Relaxed structures from a DFT study of an O vacancy near the interface of Hf0.5Zr0.5O2/SiO2 on Si(001)

They can include metastable forms and reference structures, such as a clean host or a free molecule. Learned potentials proposed many of the starting structures, and made any amorphous part.

A reaction's end (H6Hf17O129Si122Zr16), relaxed in HSE06:
290
Lattice="10.8885 0 0 0 10.8885 0 1.0861 -0.355 38.0228" pbc="T T T"
O 2.878 2.71 0.159
O 8.344 8.099 0.224
Si 4.049 3.84 0.297
Si 9.481 9.258 0.279
Si 1.614 1.717 0.42
Si 2.026 7.048 0.382
Si 4.129 9.382 0.445
Si 7.221 6.963 0.507
Si 7.524 1.788 0.584
Si 9.194 3.559 0.632
Si 2.844 0.042 1.631
Si 0.262 8.135 1.555
Si 8.496 0.003 1.724
Si 5.688 2.767 1.669
Si 3.041 5.448 1.723
Si 8.322 5.372 1.811
Si 5.654 8.179 1.761
Si 0.121 2.742 1.861
Si 4.289 1.363 2.992
Si 9.805 6.777 3.006
Si 1.549 9.515 3.011
Si 1.579 4.139 3.077
Si 4.36 6.781 3.136
Si 7.055 9.555 3.062
Si 9.802 1.273 3.2
Si 6.943 4.087 3.171
Si 5.647 0.007 4.394
Si 2.945 2.721 4.388
Si 8.368 2.685 4.445
Si 0.231 5.468 4.447
Si 8.424 8.145 4.38
Si 2.932 8.168 4.393
Si 5.66 5.446 4.546
Si 0.273 10.815 4.504
Si 1.625 1.349 5.797
Si 7.002 1.34 5.789
Si 4.269 4.058 5.815
Si 9.752 4.067 5.781
Si 1.588 6.822 5.788
Si 7.077 6.813 5.814
Si 4.304 9.518 5.771
Si 9.755 9.473 5.808
Si 8.38 -0.028 7.122
Si 0.231 2.702 7.139
Si 5.656 2.703 7.147
Si 2.926 5.447 7.144
Si 5.68 8.165 7.145
Si 2.97 -0.008 7.166
Si 8.411 5.422 7.17
Si 0.227 8.132 7.172
Si 4.335 1.349 8.532
Si 9.736 1.332 8.485
Si 1.579 4.086 8.499
Si 7.021 4.052 8.507
Si 4.313 6.782 8.5
Si 9.767 6.776 8.544
Si 1.591 9.5 8.508
Si 7.047 9.519 8.512
Si 11.075 -0.051 9.837
Si 2.972 2.753 9.841
Si 5.713 -0.006 9.879
Si 8.368 2.675 9.864
Si 5.665 5.413 9.866
Si 11.116 5.408 9.896
Si 8.388 8.145 9.88
Si 2.971 8.15 9.867
Si 1.582 1.349 11.082
Si 9.706 4.046 11.212
Si 1.606 6.785 11.226
Si 7.011 6.781 11.222
Si 4.377 9.502 11.21
Si 7.047 1.325 11.3
Si 4.335 4.069 11.278
Si 9.725 9.502 11.271
Si 2.987 0.054 12.409
Si 11.085 2.617 12.453
Si 8.352 5.424 12.581
Si 2.986 5.477 12.611
Si 5.71 8.142 12.635
Si 11.126 8.135 12.582
Si 8.351 -0.079 12.705
Si 5.692 2.695 12.667
Si 1.556 4.007 13.73
Si 1.692 9.563 13.744
Si 4.298 1.275 13.944
Si 9.809 1.274 13.944
Si 9.747 6.774 13.934
Si 7.026 4.087 14.04
Si 4.292 6.871 14.046
Si 7.029 9.435 14.164
Si 2.643 2.478 15.089
Si 10.943 5.139 15.078
Si 0.59 0.129 15.177
Si 8.737 2.922 15.189
Si 3.312 8.715 15.199
Si 5.115 10.351 15.234
Si 5.871 5.728 15.347
Si 8.268 7.8 15.478
O 1.581 1.35 15.597
O 9.846 4.042 15.669
O 7.082 6.728 15.79
H 0.815 5.765 16.181
O 8.17 2.148 16.512
O 3.045 3.261 16.454
H 5.384 -0.116 16.639
O 11.278 10.201 16.587
O 2.526 8.552 16.657
O 5.123 5.381 16.755
O 8.965 8.05 16.953
Si 1.367 9.295 17.535
O 6.451 3.497 17.886
Si 7.839 2.677 18.004
Si 2.565 3.335 17.996
O 1.051 3.957 18.105
O 10.057 5.897 18.082
Si 5.306 4.602 18.152
Si 9.832 7.496 18.219
O 11.282 8.211 18.238
O 9.187 3.466 18.478
O 2.577 1.87 18.643
O 3.819 4.156 18.659
Si 10.482 4.448 18.682
O 2.137 10.168 18.663
O 7.426 1.465 18.964
O 5.958 5.5 19.334
Si 2.046 0.646 19.539
O 9.053 7.784 19.636
O 11.366 0.892 19.835
O 6.426 10.046 19.918
O 8.976 -0.119 20.243
Si 7.435 0.416 20.178
O 10.698 4.597 20.273
Si 10.131 0.849 20.85
O 2.864 0.594 20.924
H 9.538 2.208 20.869
Si 6.367 5.211 20.874
O 7.816 4.594 21.224
Si 9.194 8.085 21.223
Hf 5.92 8.818 21.346
O 5.249 4.2 21.511
O 6.322 6.707 21.521
O 7.14 1.083 21.617
O 10.374 9.032 21.627
O 3.22 5.818 21.74
Zr 9.742 4.567 21.934
O 4.086 8.285 21.965
O 7.823 8.633 22.009
O 9.321 6.678 22.09
O 2.805 3.211 22.236
Si 3.857 4.426 22.264
O 1.504 7.763 22.256
O 10.608 0.507 22.367
Si 2.959 7.235 22.459
O 5.344 10.326 22.61
H 10.475 2.941 22.693
Hf 3.12 1.098 22.817
O 11.347 5.081 23.196
Zr 11.525 9.329 23.204
O 2.521 10.045 23.323
Zr 7.583 6.716 23.363
Hf 6.575 0.893 23.521
O 4.894 1.993 23.57
O 1.552 1.817 23.785
O 8.388 2.078 23.946
O 3.816 4.648 23.916
O 6.466 5.094 23.865
O 8.866 4.972 24.002
Hf 10.392 1.613 24.105
O 3.325 7.26 24.122
O 5.859 7.679 24.074
Hf 1.772 3.88 24.187
Zr 4.408 9.265 24.169
O 11.473 7.922 24.749
Zr 10.441 6.127 24.809
O 8.714 7.532 24.835
O 10.676 10.624 24.808
O 6.248 10.22 24.902
Zr 7.497 3.689 25.046
Hf 5.025 5.987 25.031
O 3.717 0.384 25.095
O 10.996 3.205 25.317
O 6.583 1.746 25.525
O 1.387 5.552 25.55
Zr 4.532 2.27 25.721
O 2.696 3.072 25.916
O 5.582 4.081 25.967
Hf 2.159 7.378 26.087
O 3.708 8.849 26.089
O 6.702 6.335 26.368
O 3.782 6.115 26.582
O 8.617 9.823 26.576
O 9.777 6.08 26.689
Zr 6.818 -0.187 26.781
Hf 8.298 7.65 26.843
O 1.459 0.848 26.914
O 7.987 3.806 26.946
Hf 10.536 10.478 26.852
O 9.929 1.528 27.026
O 1.284 9.184 26.957
Zr 3.023 10.545 26.974
Hf 0.954 2.797 27.207
O 4.709 0.973 27.369
O 6.523 8.868 27.612
Zr 6.509 4.989 27.938
O 1.926 6.952 28.135
O 9.962 8.003 28.111
O 7.275 1.201 28.201
O 10.389 3.977 28.254
Hf 8.883 2.551 28.419
O 2.267 3.828 28.382
O 4.927 3.74 28.517
Zr 3.376 5.541 28.569
O 8.018 6.238 28.612
Hf 9.951 5.923 28.819
O 5.22 6.468 28.918
O 10.621 10.406 28.932
O 2.774 9.788 28.958
Zr 11.713 8.571 29.061
Zr 5.616 1.952 29.242
O 0.922 1.933 29.42
O 7.317 3.512 29.454
Hf 5.794 8.395 29.455
O 5.422 10.528 29.684
O 3.752 1.564 29.947
O 11.068 6.984 30.191
O 9.258 1.916 30.31
Hf 2.368 3.016 30.272
O 2.911 5.139 30.448
O 7.397 8.27 30.453
Hf 3.639 10.427 30.588
Zr 10.894 0.549 30.653
O 9.561 4.699 30.83
O 4.444 8.541 30.97
O 0.884 9.409 30.97
O 5.858 2.558 31.312
Zr 7.932 3.294 31.464
O 1.984 0.902 31.666
O 1.072 3.729 31.729
Si 10.597 4.54 32.047
Si 7.731 8.466 32.017
O 3.519 3.421 32.141
O 7.096 4.986 32.165
Hf 11.174 7.907 32.226
O 2.419 7.257 32.332
O 9.189 7.906 32.28
O 9.897 0.178 32.363
O 7.487 10.014 32.387
Zr 2.531 5.226 32.549
Si 4.846 2.642 32.589
O 7.824 1.766 32.702
O 11.249 5.857 32.698
O 6.535 7.651 32.845
O 3.228 9.886 32.765
Si 8.424 0.307 33.004
O 4.28 1.157 32.951
O 4.765 6.01 33.038
Hf 4.079 8.003 33.031
Si 2.767 0.521 33.06
O 9.808 3.632 33.169
Si 6.41 6.001 33.183
O 5.442 3.344 33.934
O 11.201 8.748 34.023
O 1.946 0.823 34.38
O 2.465 5.266 34.501
O 8.275 0.115 34.623
O 7.218 5.887 34.594
Si 10.016 3.47 34.825
O 3.442 7.676 34.894
O 11.538 2.913 35.179
O 8.824 2.536 35.346
O 9.287 7.488 35.346
O 3.507 2.558 35.423
O 9.656 4.937 35.385
Si 1.98 1.973 35.532
Si 5.131 2.82 35.462
Si 2.478 6.516 35.527
Si 10.777 8.169 35.458
Si 7.837 1.28 35.649
O 6.227 1.606 35.601
Si 8.51 6.088 35.57
O 11.86 7.028 35.821
O 5.452 3.81 36.719
O 10.821 9.238 36.709
O 1.899 1.266 36.988
O 2.904 5.932 36.983
O 8.176 0.816 37.147
O 7.884 6.016 37.066
H 10.751 3.621 37.32
H 5.866 9.599 37.26
O 4.13 7.899 37.996

A reaction's end (H4Hf17O129Si122Zr16), relaxed in HSE06:
288
Lattice="10.8885 0 0 0 10.8885 0 1.0861 -0.355 38.0228" pbc="T T T"
O 2.862 2.722 0.165
O 8.324 8.113 0.221
Si 4.039 3.846 0.3
Si 9.47 9.263 0.275
Si 1.603 1.724 0.428
Si 2.013 7.052 0.384
Si 4.109 9.392 0.442
Si 7.21 6.97 0.506
Si 7.514 1.796 0.586
Si 9.18 3.571 0.631
Si 2.831 0.052 1.636
Si 0.247 8.143 1.554
Si 8.487 0.013 1.723
Si 5.676 2.776 1.669
Si 3.031 5.459 1.726
Si 8.31 5.383 1.813
Si 5.638 8.189 1.754
Si 0.107 2.756 1.861
Si 4.273 1.378 2.994
Si 9.787 6.793 3.009
Si 1.529 9.529 3.012
Si 1.562 4.156 3.077
Si 4.344 6.799 3.137
Si 7.036 9.57 3.057
Si 9.785 1.29 3.201
Si 6.926 4.102 3.171
Si 5.631 0.024 4.393
Si 2.927 2.74 4.387
Si 8.35 2.704 4.445
Si 0.214 5.486 4.448
Si 2.913 8.187 4.394
Si 8.405 8.164 4.378
Si 5.643 5.465 4.545
Si 0.255 10.834 4.504
Si 1.603 1.372 5.796
Si 6.98 1.363 5.789
Si 4.247 4.082 5.813
Si 9.731 4.09 5.781
Si 1.566 6.845 5.789
Si 7.056 6.836 5.813
Si 4.283 9.542 5.771
Si 9.731 9.497 5.806
Si 8.357 -0.003 7.121
Si 0.209 2.728 7.138
Si 5.633 2.729 7.145
Si 2.905 5.473 7.143
Si 5.658 8.19 7.145
Si 2.948 0.018 7.166
Si 8.389 5.448 7.169
Si 11.09 8.158 7.17
Si 4.308 1.381 8.531
Si 9.71 1.362 8.483
Si 1.554 4.116 8.498
Si 6.993 4.083 8.505
Si 4.288 6.811 8.499
Si 9.738 6.808 8.544
Si 1.565 9.529 8.505
Si 7.021 9.548 8.511
Si 11.05 -0.021 9.834
Si 2.947 2.787 9.842
Si 5.685 0.026 9.875
Si 8.34 2.707 9.859
Si 5.64 5.447 9.866
Si 11.09 5.444 9.892
Si 2.944 8.182 9.865
Si 8.359 8.177 9.884
Si 1.554 1.381 11.076
Si 9.673 4.088 11.202
Si 1.576 6.823 11.225
Si 6.976 6.819 11.229
Si 4.345 9.539 11.208
Si 7.016 1.36 11.293
Si 4.305 4.111 11.279
Si 9.698 9.537 11.271
Si 2.955 0.088 12.41
Si 11.053 2.659 12.434
Si 2.956 5.524 12.616
Si 8.323 5.464 12.58
Si 5.669 8.185 12.642
Si 11.1 8.175 12.585
Si 8.319 -0.041 12.698
Si 5.663 2.733 12.66
Si 1.52 4.044 13.715
Si 1.655 9.611 13.756
Si 4.266 1.317 13.935
Si 9.772 1.328 13.921
Si 9.717 6.817 13.935
Si 6.991 4.129 14.033
Si 4.236 6.935 14.065
Si 6.996 9.48 14.162
Si 2.608 2.518 15.073
Si 10.916 5.178 15.069
Si 0.538 0.189 15.165
Si 8.705 2.966 15.179
Si 3.268 8.801 15.241
Si 5.091 10.41 15.237
Si 5.83 5.776 15.325
Si 8.232 7.843 15.476
O 1.549 1.392 15.598
O 9.818 4.082 15.662
O 7.046 6.768 15.766
H 0.801 5.799 16.165
O 3.023 3.324 16.42
O 8.156 2.178 16.5
H 5.371 -0.045 16.636
O 11.175 10.262 16.567
O 5.09 5.436 16.737
O 2.497 8.727 16.719
O 8.901 8.077 16.967
Si 1.261 9.402 17.558
O 6.448 3.558 17.844
Si 7.823 2.716 17.988
Si 2.562 3.383 17.969
O 10.034 5.918 18.042
O 1.044 3.992 18.094
Si 5.292 4.647 18.123
Si 9.79 7.51 18.211
O 11.225 8.247 18.209
O 9.18 3.485 18.475
O 2.627 1.909 18.594
O 3.807 4.209 18.635
Si 10.47 4.478 18.657
O 1.871 10.307 18.747
O 7.389 1.525 18.96
O 5.939 5.539 19.312
Si 1.993 0.807 19.582
O 9.035 7.76 19.651
O 11.434 1.371 20.018
O 6.683 10.108 20.022
O 10.669 4.656 20.249
Si 7.52 0.608 20.274
O 9.109 0.397 20.49
Si 6.357 5.197 20.837
O 2.914 0.624 20.897
O 7.797 4.537 21.146
Si 10.276 1.34 21.164
Si 9.225 7.991 21.248
Hf 6.013 8.816 21.323
O 5.251 4.184 21.48
O 6.355 6.675 21.516
O 7.005 1.289 21.643
O 10.362 8.993 21.625
O 3.234 5.798 21.73
Zr 9.687 4.367 21.854
O 4.157 8.27 21.939
O 9.356 6.579 22.096
O 7.867 8.554 22.055
O 2.837 3.186 22.236
O 1.553 7.748 22.203
Si 3.873 4.408 22.253
O 10.868 0.42 22.425
Si 3.014 7.233 22.424
O 5.457 10.272 22.615
Hf 3.135 1.081 22.794
Zr 0.676 9.302 23.15
O 11.24 4.705 23.171
Zr 7.593 6.648 23.346
O 2.584 10.018 23.299
Hf 6.595 0.89 23.535
O 4.89 1.944 23.607
O 1.587 1.822 23.788
O 3.842 4.627 23.907
O 6.461 5.037 23.866
O 8.458 2.047 23.962
O 8.848 4.901 23.974
Hf 10.455 1.532 24.111
O 3.349 7.244 24.092
O 5.886 7.631 24.095
Hf 1.848 3.833 24.232
Zr 4.449 9.228 24.159
Zr 10.436 6.059 24.737
O 11.474 7.872 24.697
O 8.727 7.465 24.815
O 10.674 10.607 24.84
O 6.244 10.197 24.934
Hf 5.046 5.954 25.038
O 3.72 0.338 25.129
Zr 7.515 3.655 25.063
O 11.04 3.102 25.362
O 1.4 5.521 25.437
O 6.617 1.723 25.528
Zr 4.561 2.211 25.756
O 2.733 3.019 25.956
O 5.597 4.044 25.989
Hf 2.153 7.344 26.05
O 3.715 8.786 26.073
O 6.719 6.285 26.372
O 9.823 6.027 26.627
O 3.762 6.065 26.564
O 8.63 9.762 26.574
Zr 6.834 -0.24 26.802
Hf 8.323 7.592 26.821
O 1.475 0.776 26.94
O 1.299 9.128 26.946
Hf 10.539 10.414 26.886
O 8.007 3.766 26.963
Zr 3.045 10.482 26.967
O 9.945 1.459 27.093
Hf 0.966 2.716 27.239
O 4.746 0.907 27.386
O 6.536 8.819 27.62
Zr 6.522 4.938 27.947
O 1.893 6.869 28.1
O 9.997 7.954 28.076
O 7.29 1.159 28.22
O 10.41 3.93 28.257
Hf 8.894 2.514 28.441
O 2.276 3.779 28.394
O 4.938 3.682 28.523
Zr 3.377 5.492 28.556
O 8.064 6.186 28.584
Hf 9.996 5.881 28.788
O 5.229 6.42 28.907
O 2.801 9.704 28.955
O 10.639 10.34 28.957
Zr 0.856 8.519 29.062
Zr 5.63 1.9 29.263
O 0.941 1.881 29.438
O 7.325 3.473 29.471
Hf 5.798 8.349 29.459
O 5.43 10.479 29.702
O 3.76 1.512 29.956
O 11.078 6.949 30.186
O 9.277 1.875 30.328
Hf 2.386 2.977 30.284
O 2.92 5.11 30.444
O 7.403 8.22 30.455
Hf 3.638 10.373 30.592
Zr 10.91 0.503 30.671
O 9.577 4.661 30.822
O 4.451 8.492 30.977
O 0.928 9.367 30.976
O 5.871 2.518 31.326
Zr 7.948 3.262 31.476
O 1.996 0.866 31.681
O 1.086 3.694 31.734
Si 10.61 4.508 32.041
Si 7.742 8.428 32.017
O 3.535 3.392 32.139
O 7.107 4.954 32.169
Hf 11.188 7.874 32.229
O 2.43 7.226 32.341
O 9.202 7.874 32.277
O 9.909 0.132 32.378
O 7.5 9.976 32.387
Si 4.858 2.614 32.6
Zr 2.544 5.196 32.551
O 7.839 1.729 32.708
O 11.262 5.825 32.692
O 3.253 9.856 32.774
O 6.546 7.617 32.85
Si 8.433 0.268 33.013
O 4.291 1.135 32.98
O 4.774 5.977 33.044
Hf 4.093 7.97 33.039
Si 2.784 0.489 33.074
O 9.813 3.607 33.165
Si 6.419 5.967 33.188
O 5.449 3.329 33.94
O 11.209 8.723 34.021
O 1.956 0.792 34.391
O 2.468 5.244 34.505
O 8.27 0.085 34.632
O 7.224 5.856 34.599
Si 10.019 3.447 34.822
O 3.45 7.651 34.9
O 11.54 2.888 35.175
O 8.826 2.512 35.338
O 9.292 7.466 35.342
O 3.508 2.541 35.425
O 9.66 4.914 35.384
Si 1.982 1.952 35.535
Si 5.131 2.806 35.468
Si 2.48 6.494 35.531
Si 10.779 8.151 35.457
O 6.227 1.591 35.606
Si 8.515 6.066 35.573
Si 7.836 1.261 35.65
O 11.862 7.011 35.823
O 5.449 3.801 36.719
O 10.818 9.227 36.703
O 1.893 1.257 36.994
O 2.902 5.92 36.991
O 7.888 6.004 37.068
O 8.173 0.81 37.153
H 10.738 3.632 37.318
H 5.842 9.61 37.254
O 4.108 7.91 37.993
